Relaxed structures from a DFT study of one Ga atom on free-standing graphene with a 21.8° tilt boundary of pentagons and heptagons

They can include metastable forms and reference structures, such as a clean host or a free molecule. Learned potentials proposed many of the starting structures, and made any amorphous part.

A slab (C96Ga), relaxed in r2SCAN+rVV10:
97
Lattice="13.051 0 0 0 19.346 0 0 0 14" pbc="T T F"
C 1.506 0.009 5.943
C 2.89 0.007 5.945
C 8.021 0.008 5.948
C 5.093 0.726 5.94
C 3.742 1.111 5.94
C 0.951 1.393 5.94
C 7.473 1.388 5.937
C 6.077 1.716 5.932
C 12.609 1.723 5.947
C 3.257 2.383 5.929
C 9.78 2.386 5.942
C 1.843 2.525 5.929
C 8.368 2.523 5.933
C 5.606 3.088 5.921
C 12.134 3.089 5.932
C 4.213 3.416 5.919
C 10.737 3.416 5.929
C 1.384 3.873 5.917
C 7.909 3.872 5.917
C 0.001 4.166 5.917
C 6.524 4.164 5.911
C 3.742 4.742 5.906
C 10.266 4.742 5.912
C 2.32 4.942 5.905
C 8.845 4.941 5.907
C 6.061 5.517 5.9
C 12.587 5.518 5.904
C 4.677 5.811 5.897
C 11.202 5.811 5.902
C 1.848 6.267 5.894
C 8.373 6.267 5.894
C 0.453 6.594 5.895
C 6.979 6.594 5.892
C 4.218 7.159 5.889
C 10.744 7.159 5.893
C 2.804 7.301 5.887
C 9.33 7.3 5.888
C 6.505 7.966 5.888
C 13.031 7.966 5.891
C 5.111 8.292 5.888
C 11.636 8.291 5.892
C 2.319 8.571 5.884
C 8.845 8.572 5.884
C 0.966 8.957 5.887
C 7.491 8.957 5.885
C 3.17 9.674 5.887
C 4.557 9.674 5.89
C 9.696 9.675 5.889
C 11.083 9.674 5.893
C 0.966 10.392 5.894
C 7.492 10.394 5.891
C 2.318 10.778 5.894
C 8.843 10.779 5.895
C 5.112 11.059 5.897
C 11.639 11.059 5.902
C 6.504 11.385 5.899
C 13.03 11.383 5.903
C 2.805 12.049 5.904
C 9.329 12.05 5.906
C 4.218 12.192 5.905
C 10.744 12.192 5.91
C 0.454 12.756 5.914
C 6.978 12.757 5.909
C 1.849 13.084 5.914
C 8.371 13.084 5.913
C 4.678 13.539 5.915
C 11.203 13.538 5.922
C 6.06 13.833 5.917
C 12.588 13.831 5.925
C 2.324 14.408 5.923
C 8.843 14.41 5.924
C 3.742 14.61 5.923
C 10.262 14.606 5.93
C 0.007 15.182 5.935
C 6.523 15.188 5.927
C 1.387 15.48 5.931
C 7.905 15.481 5.93
C 4.214 15.937 5.933
C 10.732 15.932 5.937
C 5.606 16.265 5.934
C 12.139 16.264 5.94
C 1.848 16.829 5.936
C 8.358 16.831 5.938
C 3.259 16.972 5.94
C 9.77 16.97 5.939
C 6.077 17.64 5.94
C 12.622 17.638 5.93
C 0.959 17.966 5.938
C 7.469 17.969 5.941
C 3.743 18.246 5.946
C 5.091 18.631 5.945
C 9.412 0.012 5.961
C 11.619 0.733 5.964
C 10.267 1.111 5.958
C 10.259 18.25 5.957
C 11.625 18.642 5.967
Ga 11.262 17.525 8.116

A slab (C96Ga, net moment 0.5 μB), relaxed in r2SCAN+rVV10:
97
Lattice="13.051 0 0 0 19.346 0 0 0 14" pbc="T T F"
C 4.241 7.156 5.839
C 10.766 7.155 5.838
C 2.827 7.299 5.827
C 9.352 7.297 5.824
C 0.001 7.963 5.823
C 6.527 7.963 5.821
C 5.134 8.289 5.82
C 11.66 8.288 5.821
C 2.341 8.569 5.791
C 8.867 8.568 5.788
C 0.988 8.955 5.795
C 7.514 8.954 5.792
C 3.193 9.673 5.782
C 4.58 9.673 5.801
C 9.719 9.673 5.779
C 11.105 9.673 5.8
C 0.988 10.39 5.79
C 7.514 10.391 5.787
C 2.341 10.776 5.784
C 8.867 10.777 5.78
C 5.134 11.056 5.813
C 11.66 11.057 5.814
C 0.001 11.382 5.814
C 6.527 11.383 5.812
C 2.827 12.047 5.814
C 9.352 12.048 5.812
C 4.241 12.19 5.827
C 10.766 12.191 5.826
C 0.475 12.754 5.84
C 7.001 12.755 5.836
C 1.87 13.081 5.844
C 8.394 13.082 5.841
C 5.628 3.084 5.947
C 4.235 3.413 5.942
C 1.407 3.869 5.931
C 7.93 3.868 5.928
C 0.024 4.163 5.925
C 6.546 4.161 5.917
C 3.763 4.739 5.904
C 10.287 4.738 5.906
C 2.344 4.941 5.9
C 8.867 4.938 5.898
C 6.083 5.514 5.881
C 12.609 5.516 5.885
C 4.699 5.809 5.873
C 11.225 5.809 5.875
C 1.87 6.264 5.86
C 8.394 6.264 5.856
C 0.475 6.591 5.854
C 7.001 6.59 5.85
C 4.699 13.537 5.858
C 11.225 13.537 5.859
C 6.083 13.832 5.865
C 12.609 13.83 5.869
C 2.344 14.404 5.883
C 8.867 14.408 5.881
C 3.763 14.606 5.887
C 10.288 14.607 5.889
C 0.024 15.183 5.909
C 6.546 15.185 5.901
C 1.407 15.476 5.915
C 7.93 15.478 5.912
C 4.235 15.933 5.927
C 10.758 15.933 5.939
C 5.628 16.261 5.933
C 12.16 16.262 5.949
C 1.526 0 5.999
C 2.909 0 6.012
C 8.031 0 6.012
C 5.111 0.722 6
C 3.762 1.106 6.007
C 0.973 1.39 5.986
C 7.492 1.379 5.984
C 6.097 1.711 5.975
C 12.642 1.724 6.001
C 3.279 2.38 5.974
C 9.799 2.388 5.998
C 1.868 2.524 5.965
C 8.39 2.52 5.971
C 12.16 3.084 5.963
C 10.758 3.413 5.955
C 1.868 16.821 5.952
C 8.39 16.826 5.959
C 3.279 16.966 5.962
C 9.799 16.958 5.985
C 6.097 17.635 5.967
C 12.642 17.621 5.992
C 0.973 17.955 5.979
C 7.492 17.967 5.977
C 3.762 18.239 6
C 10.286 18.238 6.046
C 5.111 18.623 5.996
C 11.648 18.626 6.047
C 9.434 -0.001 6.058
C 11.648 0.719 6.051
C 10.286 1.107 6.053
Ga 10.767 19.337 8.221

A slab (C96), relaxed in r2SCAN+rVV10:
96
Lattice="13.051 0 0 0 19.346 0 0 0 14" pbc="T T F"
C 1.503 0 6.921
C 2.89 0 6.908
C 8.029 0 6.911
C 9.415 0.001 6.884
C 5.095 0.718 6.921
C 11.621 0.719 6.9
C 3.741 1.105 6.922
C 10.267 1.105 6.895
C 0.949 1.385 6.94
C 7.475 1.385 6.937
C 6.081 1.711 6.945
C 12.607 1.711 6.935
C 9.782 2.376 6.938
C 10.739 15.935 6.947
C 5.607 16.263 6.949
C 12.133 16.263 6.943
C 1.842 16.828 6.938
C 8.368 16.828 6.933
C 3.256 16.971 6.928
C 9.782 16.971 6.917
C 6.081 17.636 6.928
C 12.607 17.636 6.92
C 0.949 17.961 6.926
C 7.475 17.961 6.924
C 3.741 18.242 6.906
C 10.267 18.242 6.884
C 5.095 18.628 6.912
C 11.621 18.628 6.893
C 3.256 2.375 6.955
C 1.842 2.518 6.963
C 8.368 2.519 6.954
C 5.607 3.084 6.977
C 12.133 3.084 6.968
C 4.213 3.411 6.984
C 10.739 3.411 6.973
C 1.383 3.866 6.996
C 7.908 3.866 6.993
C -0.001 4.159 7.001
C 6.525 4.159 7.004
C 3.741 4.736 7.02
C 10.266 4.736 7.014
C 2.318 4.938 7.025
C 8.844 4.938 7.022
C 6.06 5.514 7.038
C 12.586 5.514 7.035
C 4.677 5.807 7.045
C 11.202 5.807 7.042
C 4.217 12.192 7.05
C 0.452 12.757 7.036
C 6.978 12.757 7.038
C 1.846 13.084 7.03
C 8.372 13.084 7.032
C 4.677 13.54 7.015
C 11.202 13.54 7.015
C 6.06 13.832 7.008
C 12.586 13.832 7.006
C 2.318 14.409 6.992
C 8.844 14.409 6.992
C 3.741 14.611 6.987
C 10.266 14.611 6.985
C -0.001 15.187 6.972
C 6.525 15.187 6.974
C 1.383 15.48 6.966
C 7.908 15.48 6.965
C 4.213 15.935 6.953
C 1.846 6.262 7.06
C 8.372 6.262 7.06
C 0.452 6.59 7.063
C 6.978 6.59 7.064
C 4.217 7.155 7.074
C 10.743 7.155 7.073
C 2.803 7.298 7.086
C 9.329 7.298 7.087
C 6.504 7.963 7.086
C 13.029 7.963 7.084
C 5.11 8.288 7.084
C 11.636 8.288 7.084
C 2.318 8.569 7.112
C 8.843 8.569 7.116
C 0.964 8.955 7.104
C 7.49 8.955 7.108
C 3.169 9.673 7.11
C 4.556 9.673 7.092
C 9.695 9.673 7.115
C 11.082 9.673 7.094
C 0.964 10.391 7.096
C 7.49 10.391 7.1
C 2.318 10.778 7.097
C 8.843 10.778 7.103
C 5.11 11.058 7.07
C 11.636 11.058 7.071
C 6.504 11.384 7.07
C 13.029 11.384 7.067
C 2.803 12.048 7.061
C 9.329 12.048 7.064
C 10.743 12.192 7.051
